Relaxed structures: Fm-3m ZrN(100) on Cmcm FeAl6(001)

9 cells of ZrN(100) on 4 of FeAl6(001), with [011] along [1-10]; the film is strained by +1.2% and −1.5% in the plane and +0.3% along its normal. The learned potential PET-MAD placed the film on the substrate, for up to three pairs of terminations. DFT then relaxed up to 6 Å on each side of the interface, with the rest of the substrate held and the rest of the film rigid, and the same atoms of each slab alone.

The interface (72 Al, 12 Fe, 54 N and 54 Zr atoms), relaxed in r2SCAN+rVV10:
192
Lattice="-9.7531 0 0 3.4968 -9.655 0 0 0 38.4" pbc="T T F"
Al -6.83 -5.661 6.531
Al -1.954 -5.661 6.531
Al -6.14 -0.834 6.531
Al -1.264 -0.834 6.531
Al -5.269 -9.234 6.634
Al -0.392 -9.234 6.634
Al -4.579 -4.407 6.634
Al 0.298 -4.407 6.634
Al -2.994 -7.944 7.253
Al 1.883 -7.944 7.253
Al -7.181 -3.116 7.253
Al -2.304 -3.116 7.253
Al -5.471 -7.161 8.558
Al -0.594 -7.161 8.558
Al -4.781 -2.334 8.558
Al 0.096 -2.334 8.558
Fe -1.633 -9.499 8.776
Fe 3.243 -9.499 8.776
Fe -5.82 -4.671 8.776
Fe -0.943 -4.671 8.776
Al -3.421 -5.405 8.892
Al 1.456 -5.405 8.892
Al -7.607 -0.578 8.892
Al -2.731 -0.578 8.892
Al -2.953 -7.955 9.963
Al 1.923 -7.955 9.963
Al -7.14 -3.127 9.963
Al -2.264 -3.127 9.963
Al -5.381 -8.746 10.904
Al -0.505 -8.746 10.904
Al -6.522 -5.72 10.896
Al -1.646 -5.72 10.896
Al -4.691 -3.918 10.904
Al 0.185 -3.918 10.904
Al -5.832 -0.893 10.896
Al -0.956 -0.893 10.896
Al -4.09 -6.53 11.753
Al 0.787 -6.53 11.753
Al -8.276 -1.703 11.753
Al -3.4 -1.703 11.753
Al -3.613 -9.127 13.066
Al 1.264 -9.127 13.066
Al -6.464 -7.37 13.066
Al -1.587 -7.37 13.066
Fe -5.407 -5.012 13.066
Fe -0.53 -5.012 13.066
Al -7.799 -4.299 13.066
Al -2.923 -4.299 13.066
Al -5.774 -2.542 13.066
Al -0.897 -2.542 13.066
Fe -9.593 -0.184 13.066
Fe -4.717 -0.184 13.066
Al 0.783 -6.577 14.324
Al -8.308 -1.756 14.335
Al -4.071 -6.608 14.463
Al -3.496 -1.643 14.456
Al -0.986 -0.795 15.131
Al -5.212 -8.85 15.248
Al -6.055 -0.649 15.201
Al -0.573 -8.677 15.331
Al -1.687 -5.651 15.328
Al -6.607 -5.59 15.346
Al 0.432 -4.134 15.302
Al -4.452 -4.04 15.289
Al -6.793 -3.054 15.922
Al 2.028 -7.965 16.008
Al -2.04 -3.053 15.953
Al -2.644 -7.648 16.869
Al 0.581 -2.217 17.001
Al -2.822 -0.458 17.152
Fe 3.227 -9.597 17.3
Al 0.208 -6.387 17.254
Al -5.344 -6.935 17.358
Fe -5.309 -0.261 17.425
Fe -5.577 -4.409 17.458
Fe -0.799 -4.262 17.475
Al -4.182 -9.633 17.592
Al -3.22 -4.959 17.645
Al -6.94 -2.371 18.332
Al -4.327 -2.345 18.278
Al -7.501 -5.28 18.463
Al -1.364 -2.123 18.488
Al -0.739 -8.359 18.635
Al 2.066 -8.133 18.622
Zr -9.242 -0.372 20.22
Zr -6.045 -0.394 20.238
Zr 0.493 -3.621 20.319
N -7.562 -2.073 20.307
Zr -2.626 -6.805 20.43
Zr -2.669 -3.736 20.415
Zr -2.785 -0.46 20.392
N 2.321 -8.458 20.544
N -4.167 -8.45 20.474
Zr -5.783 -6.849 20.453
Zr 0.582 -6.745 20.462
N -7.542 -5.207 20.492
Zr -5.835 -3.746 20.466
N -4.36 -2.066 20.474
N -1.093 -2.004 20.454
N -0.959 -8.454 20.557
N -4.239 -5.294 20.582
N -1.016 -5.257 20.61
N 0.567 -3.622 22.65
N -9.268 -0.422 22.63
Zr -4.185 -8.512 22.738
Zr -0.95 -8.482 22.745
Zr 2.321 -8.475 22.726
N -5.848 -6.867 22.691
N -2.61 -6.86 22.677
N 0.643 -6.855 22.707
Zr -7.534 -5.222 22.744
N -5.93 -3.645 22.715
N -2.682 -3.636 22.687
Zr -7.597 -2.029 22.691
Zr -4.37 -2.021 22.735
Zr -1.076 -2.022 22.72
N -6.016 -0.431 22.652
N -2.764 -0.43 22.658
Zr -4.266 -5.254 22.787
Zr -1.009 -5.228 22.789
N -4.188 -8.469 25.027
N -0.936 -8.469 25.027
N 2.314 -8.469 25.027
Zr -5.854 -6.86 25.027
Zr -2.603 -6.86 25.027
Zr 0.648 -6.86 25.027
N -7.521 -5.25 25.027
N -4.269 -5.25 25.027
N -1.018 -5.25 25.027
Zr -5.936 -3.641 25.027
Zr -2.685 -3.641 25.027
Zr 0.566 -3.641 25.027
N -7.602 -2.032 25.027
N -4.351 -2.032 25.027
N -1.1 -2.032 25.027
Zr -9.269 -0.423 25.027
Zr -6.018 -0.423 25.027
Zr -2.767 -0.423 25.027
Zr -4.188 -8.469 27.323
Zr -0.936 -8.469 27.323
Zr 2.314 -8.469 27.323
N -5.854 -6.86 27.323
N -2.603 -6.86 27.323
N 0.648 -6.86 27.323
Zr -7.521 -5.25 27.323
Zr -4.269 -5.25 27.323
Zr -1.018 -5.25 27.323
N -5.936 -3.641 27.323
N -2.685 -3.641 27.323
N 0.566 -3.641 27.323
Zr -7.602 -2.032 27.323
Zr -4.351 -2.032 27.323
Zr -1.1 -2.032 27.323
N -9.269 -0.423 27.323
N -6.018 -0.423 27.323
N -2.767 -0.423 27.323
N -4.186 -8.47 29.632
N -0.935 -8.47 29.632
N 2.316 -8.47 29.632
Zr -5.855 -6.861 29.6
Zr -2.604 -6.861 29.6
Zr 0.647 -6.861 29.6
N -7.519 -5.251 29.632
N -4.268 -5.251 29.632
N -1.017 -5.251 29.632
Zr -5.937 -3.643 29.6
Zr -2.686 -3.643 29.6
Zr 0.565 -3.643 29.6
N -7.601 -2.033 29.632
N -4.35 -2.033 29.632
N -1.099 -2.033 29.632
Zr -9.27 -0.424 29.6
Zr -6.019 -0.424 29.6
Zr -2.768 -0.424 29.6
Zr -4.186 -8.468 31.786
Zr -0.935 -8.468 31.786
Zr 2.316 -8.468 31.786
Zr -7.519 -5.25 31.786
Zr -4.268 -5.25 31.786
Zr -1.017 -5.25 31.786
Zr -7.601 -2.032 31.786
Zr -4.35 -2.032 31.786
Zr -1.099 -2.032 31.786
N -5.85 -6.859 31.991
N -2.599 -6.859 31.991
N 0.652 -6.859 31.991
N -5.932 -3.64 31.991
N -2.681 -3.64 31.991
N 0.57 -3.64 31.991
N -9.265 -0.422 31.991
N -6.014 -0.422 31.991
N -2.763 -0.422 31.991

The strained slab of Fm-3m ZrN(100) alone (54 N and 54 Zr atoms), relaxed in r2SCAN+rVV10:
108
Lattice="-9.7531 0 0 3.4968 -9.655 0 0 0 25.6" pbc="T T F"
N -4.383 -8.416 7.022
N -1.132 -8.416 7.022
N 2.119 -8.416 7.022
N -7.716 -5.198 7.022
N -4.465 -5.198 7.022
N -1.214 -5.198 7.022
N -7.798 -1.979 7.022
N -4.547 -1.979 7.022
N -1.296 -1.979 7.022
Zr -6.05 -6.807 7.19
Zr -2.799 -6.807 7.19
Zr 0.452 -6.807 7.19
Zr -6.131 -3.589 7.19
Zr -2.88 -3.588 7.19
Zr 0.371 -3.589 7.19
Zr -9.464 -0.37 7.19
Zr -6.213 -0.37 7.19
Zr -2.962 -0.37 7.19
N -6.049 -6.807 9.344
N -2.799 -6.807 9.344
N 0.453 -6.807 9.344
N -6.131 -3.589 9.344
N -2.88 -3.589 9.344
N 0.371 -3.589 9.344
N -9.464 -0.37 9.344
N -6.213 -0.37 9.344
N -2.962 -0.37 9.344
Zr -4.383 -8.416 9.389
Zr -1.132 -8.416 9.389
Zr 2.119 -8.416 9.389
Zr -7.716 -5.197 9.389
Zr -4.465 -5.198 9.389
Zr -1.214 -5.198 9.389
Zr -7.798 -1.979 9.389
Zr -4.547 -1.979 9.389
Zr -1.295 -1.98 9.389
N -4.383 -8.416 11.652
N -1.132 -8.416 11.652
N 2.119 -8.416 11.652
Zr -6.05 -6.807 11.652
Zr -2.799 -6.807 11.652
Zr 0.452 -6.807 11.652
N -7.716 -5.198 11.652
N -4.465 -5.198 11.652
N -1.214 -5.198 11.652
Zr -6.131 -3.589 11.652
Zr -2.88 -3.589 11.652
Zr 0.371 -3.589 11.652
N -7.798 -1.979 11.652
N -4.547 -1.979 11.652
N -1.296 -1.979 11.652
Zr -9.464 -0.37 11.652
Zr -6.213 -0.37 11.652
Zr -2.962 -0.37 11.652
Zr -4.383 -8.416 13.948
Zr -1.132 -8.416 13.948
Zr 2.119 -8.416 13.948
N -6.05 -6.807 13.948
N -2.799 -6.807 13.948
N 0.452 -6.807 13.948
Zr -7.716 -5.198 13.948
Zr -4.465 -5.198 13.948
Zr -1.214 -5.198 13.948
N -6.131 -3.589 13.948
N -2.88 -3.589 13.948
N 0.371 -3.589 13.948
Zr -7.798 -1.979 13.948
Zr -4.547 -1.979 13.948
Zr -1.296 -1.979 13.948
N -9.464 -0.37 13.948
N -6.213 -0.37 13.948
N -2.962 -0.37 13.948
Zr -6.05 -6.808 16.226
Zr -2.799 -6.808 16.226
Zr 0.452 -6.808 16.226
Zr -6.132 -3.59 16.226
Zr -2.881 -3.59 16.226
Zr 0.37 -3.59 16.226
Zr -9.465 -0.371 16.226
Zr -6.214 -0.371 16.226
Zr -2.963 -0.371 16.226
N -4.382 -8.417 16.257
N -1.131 -8.417 16.257
N 2.12 -8.417 16.257
N -7.714 -5.199 16.257
N -4.463 -5.199 16.257
N -1.213 -5.199 16.257
N -7.797 -1.98 16.257
N -4.545 -1.98 16.257
N -1.294 -1.98 16.257
Zr -4.382 -8.415 18.412
Zr -1.131 -8.415 18.412
Zr 2.12 -8.415 18.412
Zr -7.715 -5.197 18.412
Zr -4.464 -5.197 18.412
Zr -1.213 -5.197 18.412
Zr -7.797 -1.979 18.412
Zr -4.546 -1.979 18.412
Zr -1.295 -1.979 18.412
N -6.046 -6.806 18.616
N -2.795 -6.806 18.616
N 0.456 -6.806 18.616
N -6.128 -3.588 18.616
N -2.877 -3.588 18.616
N 0.374 -3.588 18.616
N -9.461 -0.369 18.616
N -6.21 -0.369 18.616
N -2.959 -0.369 18.616

The interface (72 Al, 12 Fe, 54 N and 54 Zr atoms), relaxed in r2SCAN+rVV10:
192
Lattice="-9.7531 0 0 3.4968 -9.655 0 0 0 38.4" pbc="T T F"
Al -5.506 -7.114 6.525
Al -0.63 -7.114 6.525
Al -3.315 -5.204 6.524
Al 1.561 -5.204 6.524
Al -4.816 -2.287 6.525
Al 0.06 -2.287 6.525
Al -7.502 -0.377 6.524
Al -2.626 -0.377 6.524
Fe -1.515 -9.499 6.779
Fe 3.361 -9.499 6.779
Fe -5.702 -4.671 6.779
Fe -0.826 -4.671 6.779
Al -2.929 -7.865 7.634
Al 1.947 -7.865 7.634
Al -7.116 -3.037 7.634
Al -2.239 -3.037 7.634
Al -5.33 -8.768 8.77
Al -0.454 -8.768 8.77
Al -6.577 -5.621 8.77
Al -1.7 -5.621 8.77
Al -4.641 -3.941 8.77
Al 0.236 -3.941 8.77
Al -5.887 -0.793 8.77
Al -1.01 -0.793 8.77
Al -4.1 -6.519 9.544
Al 0.776 -6.519 9.544
Al -8.287 -1.692 9.544
Al -3.41 -1.692 9.544
Al -3.623 -9.116 10.905
Al 1.253 -9.116 10.905
Al -6.472 -7.362 10.905
Al -1.595 -7.362 10.905
Fe -5.409 -5.011 10.94
Fe -0.532 -5.011 10.94
Al -7.81 -4.289 10.905
Al -2.933 -4.289 10.905
Al -5.782 -2.534 10.905
Al -0.905 -2.534 10.905
Fe -9.595 -0.183 10.94
Fe -4.719 -0.183 10.94
Al -4.09 -6.53 12.21
Al 0.787 -6.53 12.21
Al -8.276 -1.703 12.21
Al -3.4 -1.703 12.21
Al -0.398 -8.822 13.033
Al -5.241 -8.825 13.057
Al -6.569 -5.621 13.088
Al -1.683 -5.64 13.065
Al -4.569 -3.978 13.143
Al 0.33 -3.983 13.104
Al -5.872 -0.813 13.074
Al -0.98 -0.785 13.051
Al -2.129 -3.097 13.871
Al -2.851 -7.89 13.977
Al 2.032 -7.879 13.987
Al -7.015 -3.08 13.997
Al -0.448 -7.128 15.03
Al -5.316 -7.106 15.088
Al -2.647 -0.474 15.098
Fe -1.512 -9.417 15.213
Fe 3.381 -9.384 15.221
Fe -0.833 -4.601 15.24
Al 0.214 -2.206 15.231
Al -7.465 -0.44 15.234
Al -3.27 -5.311 15.316
Al 1.543 -5.279 15.254
Al -4.705 -2.21 15.253
Fe -5.737 -4.632 15.454
Al -2.259 -3.047 16.434
Al -7.17 -2.855 16.637
Al -2.605 -7.712 16.704
Al 2.182 -7.714 16.718
Al -1.078 -0.624 17.254
Al -0.197 -8.975 17.369
Al -5.058 -8.87 17.432
Al 0.116 -3.817 17.438
Al -0.117 -6.321 17.468
Al -4.748 -6.193 17.51
Al -4.79 -3.545 17.573
Al -5.932 -0.699 17.58
Al -7.193 -5.225 17.709
Al -2.435 -5.043 18.366
Al -2.952 -1.786 18.502
Al -8.845 -1.677 18.488
Zr -0.777 -6.679 20.345
Zr -7.307 -6.592 20.319
Zr -7.34 -3.478 20.268
Zr -0.822 -3.451 20.317
Zr -7.397 -0.17 20.331
Zr -4.322 -0.132 20.338
Zr -0.985 -0.083 20.314
N 0.878 -8.223 20.448
Zr -4.092 -6.657 20.407
N -2.495 -5.012 20.383
N -9.073 -1.775 20.428
N -2.556 -1.795 20.402
N -5.655 -8.203 20.486
N -2.416 -8.186 20.477
N 0.771 -5.02 20.517
Zr -4.244 -3.414 20.461
N -5.817 -1.832 20.519
N -5.704 -5.034 20.559
N -7.315 -6.625 22.618
N -4.056 -6.626 22.648
N -0.803 -6.624 22.63
N -7.395 -3.405 22.619
N -0.883 -3.404 22.621
N -7.473 -0.184 22.634
N -4.226 -0.181 22.639
N -0.973 -0.183 22.61
Zr -5.648 -8.243 22.713
Zr -2.392 -8.226 22.723
Zr 0.863 -8.237 22.696
Zr -5.733 -5.025 22.729
Zr -2.462 -5.005 22.679
Zr 0.776 -5.012 22.701
N -4.146 -3.4 22.684
Zr -9.062 -1.796 22.662
Zr -5.821 -1.793 22.709
Zr -2.551 -1.789 22.662
N -5.644 -8.232 24.989
N -2.393 -8.232 24.989
N 0.858 -8.232 24.989
Zr -7.31 -6.623 24.989
Zr -4.059 -6.623 24.989
Zr -0.808 -6.623 24.989
N -5.726 -5.013 24.989
N -2.475 -5.013 24.989
N 0.776 -5.013 24.989
Zr -7.392 -3.404 24.989
Zr -4.141 -3.404 24.989
Zr -0.89 -3.404 24.989
N -9.059 -1.795 24.989
N -5.808 -1.795 24.989
N -2.557 -1.795 24.989
Zr -7.474 -0.186 24.989
Zr -4.223 -0.186 24.989
Zr -0.972 -0.186 24.989
Zr -5.644 -8.232 27.286
Zr -2.393 -8.232 27.286
Zr 0.858 -8.232 27.286
N -7.31 -6.623 27.286
N -4.059 -6.623 27.286
N -0.808 -6.623 27.286
Zr -5.726 -5.013 27.286
Zr -2.475 -5.013 27.286
Zr 0.776 -5.013 27.286
N -7.392 -3.404 27.286
N -4.141 -3.404 27.286
N -0.89 -3.404 27.286
Zr -9.059 -1.795 27.286
Zr -5.808 -1.795 27.286
Zr -2.557 -1.795 27.286
N -7.474 -0.186 27.286
N -4.223 -0.186 27.286
N -0.972 -0.186 27.286
N -5.642 -8.233 29.595
N -2.391 -8.233 29.595
N 0.86 -8.233 29.595
Zr -7.311 -6.624 29.563
Zr -4.06 -6.624 29.563
Zr -0.809 -6.624 29.563
N -5.724 -5.014 29.595
N -2.473 -5.014 29.595
N 0.778 -5.014 29.595
Zr -7.393 -3.405 29.563
Zr -4.142 -3.405 29.563
Zr -0.891 -3.405 29.563
N -9.057 -1.796 29.595
N -5.806 -1.796 29.595
N -2.555 -1.796 29.595
Zr -7.475 -0.187 29.563
Zr -4.224 -0.187 29.563
Zr -0.973 -0.187 29.563
Zr -5.643 -8.231 31.749
Zr -2.392 -8.231 31.749
Zr 0.859 -8.231 31.749
Zr -5.725 -5.013 31.749
Zr -2.474 -5.013 31.749
Zr 0.777 -5.013 31.749
Zr -9.058 -1.795 31.749
Zr -5.807 -1.795 31.749
Zr -2.555 -1.795 31.749
N -7.307 -6.622 31.953
N -4.056 -6.622 31.953
N -0.805 -6.622 31.953
N -7.389 -3.404 31.953
N -4.138 -3.404 31.953
N -0.887 -3.404 31.953
N -7.471 -0.185 31.953
N -4.22 -0.185 31.953
N -0.969 -0.185 31.953

The interface (72 Al, 12 Fe, 54 N and 54 Zr atoms), relaxed in r2SCAN+rVV10:
192
Lattice="-9.7531 0 0 3.4968 -9.655 0 0 0 40.32" pbc="T T F"
Al -2.839 -7.979 7.068
Al 2.038 -7.979 7.068
Al -7.025 -3.151 7.068
Al -2.149 -3.151 7.068
Al -5.341 -7.141 8.243
Al -0.465 -7.141 8.243
Al -4.651 -2.313 8.243
Al 0.225 -2.313 8.243
Al -3.312 -5.384 8.251
Al 1.564 -5.384 8.251
Al -7.499 -0.556 8.251
Al -2.622 -0.556 8.251
Fe -1.549 -9.459 8.453
Fe 3.328 -9.459 8.453
Fe -5.736 -4.632 8.453
Fe -0.859 -4.632 8.453
Al -2.856 -7.954 9.687
Al 2.02 -7.954 9.687
Al -7.043 -3.126 9.687
Al -2.166 -3.126 9.687
Al -5.287 -8.797 10.5
Al -0.411 -8.797 10.5
Al -6.552 -5.668 10.501
Al -1.675 -5.668 10.501
Al -4.597 -3.97 10.5
Al 0.279 -3.97 10.5
Al -5.862 -0.841 10.501
Al -0.985 -0.841 10.501
Al -4.102 -6.516 11.346
Al 0.774 -6.516 11.346
Al -8.289 -1.688 11.346
Al -3.413 -1.688 11.346
Al -3.613 -9.127 12.664
Al 1.264 -9.127 12.664
Al -6.464 -7.37 12.664
Al -1.587 -7.37 12.664
Fe -5.407 -5.012 12.664
Fe -0.53 -5.012 12.664
Al -7.799 -4.299 12.664
Al -2.923 -4.299 12.664
Al -5.774 -2.542 12.664
Al -0.897 -2.542 12.664
Fe -9.593 -0.184 12.664
Fe -4.717 -0.184 12.664
Al -4.09 -6.53 13.977
Al 0.787 -6.53 13.977
Al -8.276 -1.703 13.977
Al -3.4 -1.703 13.977
Al -5.27 -8.798 14.847
Al -0.435 -8.759 14.838
Al -6.519 -5.687 14.812
Al -1.703 -5.648 14.836
Al -4.561 -3.999 14.831
Al 0.24 -3.947 14.831
Al -0.964 -0.852 14.837
Al -5.895 -0.784 14.838
Al 2.01 -7.944 15.746
Al -7.059 -3.124 15.724
Al -2.216 -3.071 15.844
Al -2.901 -7.878 15.858
Al 1.548 -5.41 16.85
Fe -5.71 -4.663 16.948
Fe -0.873 -4.681 16.924
Al -4.707 -2.266 16.895
Al -2.659 -0.507 16.907
Fe 3.371 -9.472 16.959
Fe -1.556 -9.427 17.009
Al -5.373 -7.143 17.057
Al -0.528 -7.098 17.101
Al -3.306 -5.333 17.124
Al 0.177 -2.322 17.093
Al -7.522 -0.493 17.092
Al -7.175 -3.056 18.432
Al 2.084 -7.888 18.452
Al -2.885 -7.964 18.592
Al -2.092 -3.214 18.614
Al 0.376 -4.41 18.993
Al -1.109 -0.815 19.021
Al -0.222 -8.953 19.105
Al -6.615 -5.594 19.074
Al -4.704 -3.799 19.069
Al -5.628 -1.01 19.103
Al -5.25 -8.968 19.527
Al -1.828 -5.702 19.657
Zr -6.83 -4.112 21.593
Zr -3.709 -0.867 21.626
N -5.098 -8.946 21.747
Zr -0.238 -7.368 21.722
Zr -6.796 -7.261 21.659
Zr -3.529 -7.346 21.698
Zr -3.601 -4.071 21.736
N -1.937 -5.727 21.756
Zr -0.329 -4.091 21.782
Zr -6.915 -0.931 21.756
Zr -0.453 -0.888 21.801
N -1.887 -8.902 21.92
N 1.412 -8.918 21.905
N -5.138 -5.754 21.881
N 1.308 -5.731 21.887
N -8.518 -2.491 21.853
N -5.273 -2.487 21.904
N -2.031 -2.483 21.874
N -6.767 -7.324 24.001
N -3.517 -7.324 23.986
N -0.269 -7.321 24.009
N -6.845 -4.109 23.99
N -3.601 -4.109 24.024
N -0.348 -4.108 24.034
N -6.931 -0.89 24.024
N -3.687 -0.884 24
N -0.43 -0.889 24.048
Zr -5.11 -8.925 24.055
Zr -1.851 -8.933 24.076
Zr 1.393 -8.929 24.078
Zr -5.188 -5.718 24.063
Zr -1.936 -5.717 24.051
Zr 1.334 -5.713 24.075
Zr -8.51 -2.509 24.088
Zr -5.262 -2.503 24.078
Zr -2.025 -2.489 24.089
N -5.102 -8.934 26.372
N -1.851 -8.934 26.372
N 1.4 -8.934 26.372
Zr -6.768 -7.325 26.372
Zr -3.517 -7.325 26.372
Zr -0.266 -7.325 26.372
N -5.184 -5.716 26.372
N -1.933 -5.716 26.372
N 1.318 -5.716 26.372
Zr -6.85 -4.107 26.372
Zr -3.599 -4.107 26.372
Zr -0.348 -4.107 26.372
N -8.517 -2.498 26.372
N -5.266 -2.498 26.372
N -2.015 -2.498 26.372
Zr -6.932 -0.888 26.372
Zr -3.681 -0.888 26.372
Zr -0.43 -0.888 26.372
Zr -5.102 -8.934 28.668
Zr -1.851 -8.934 28.668
Zr 1.4 -8.934 28.668
N -6.768 -7.325 28.668
N -3.517 -7.325 28.668
N -0.266 -7.325 28.668
Zr -5.184 -5.716 28.668
Zr -1.933 -5.716 28.668
Zr 1.318 -5.716 28.668
N -6.85 -4.107 28.668
N -3.599 -4.107 28.668
N -0.348 -4.107 28.668
Zr -8.517 -2.498 28.668
Zr -5.266 -2.498 28.668
Zr -2.015 -2.498 28.668
N -6.932 -0.888 28.668
N -3.681 -0.888 28.668
N -0.43 -0.888 28.668
Zr -6.769 -7.326 30.945
Zr -3.518 -7.326 30.945
Zr -0.267 -7.326 30.945
Zr -6.851 -4.108 30.945
Zr -3.6 -4.108 30.945
Zr -0.349 -4.108 30.945
Zr -6.933 -0.889 30.945
Zr -3.682 -0.889 30.945
Zr -0.431 -0.889 30.945
N -5.1 -8.935 30.977
N -1.849 -8.935 30.977
N 1.402 -8.935 30.977
N -5.182 -5.717 30.977
N -1.931 -5.717 30.977
N 1.32 -5.717 30.977
N -8.515 -2.498 30.977
N -5.264 -2.498 30.977
N -2.013 -2.498 30.977
Zr -5.101 -8.934 33.131
Zr -1.85 -8.934 33.131
Zr 1.401 -8.934 33.131
Zr -5.183 -5.715 33.131
Zr -1.931 -5.715 33.131
Zr 1.32 -5.715 33.131
Zr -8.515 -2.497 33.131
Zr -5.264 -2.497 33.131
Zr -2.013 -2.497 33.131
N -6.765 -7.324 33.336
N -3.514 -7.324 33.336
N -0.263 -7.324 33.336
N -6.847 -4.106 33.336
N -3.596 -4.106 33.336
N -0.345 -4.106 33.336
N -6.928 -0.887 33.336
N -3.677 -0.887 33.336
N -0.426 -0.887 33.336
